Relaxed structures from a DFT study of gaseous ZrFCl3; name: trichlorofluorozirconium

They can include metastable forms and fragments. An ion may have rearranged or come apart. Learned potentials proposed many of the starting structures.

The neutral form of ZrFCl3 (3 Cl, 1 F and 1 Zr atoms, singlet), relaxed in ωB97X-D3(BJ):
5
pbc="F F F"
Zr 0.019 -0.076 0.005
F 0.465 -1.9 0.106
Cl 0.12 0.604 -2.211
Cl 1.526 1.148 1.274
Cl -2.13 0.224 0.826

The cation of ZrFCl3 (3 Cl, 1 F and 1 Zr atoms, charge +1, doublet), relaxed in ωB97X-D3(BJ):
5
pbc="F F F"
Zr 0.096 -0.267 -0.235
F 0.632 -2.028 -0.066
Cl -0.003 0.512 -2.356
Cl 0.91 1.28 1.413
Cl -1.636 0.503 1.244

The anion of ZrFCl3 (3 Cl, 1 F and 1 Zr atoms, charge -1, doublet), relaxed in ωB97X-D3(BJ):
5
pbc="F F F"
Zr 0.022 -0.097 0.01
F 0.446 -1.954 0.437
Cl -0.07 1.234 -2.036
Cl 1.959 0.958 1.048
Cl -2.357 -0.14 0.541
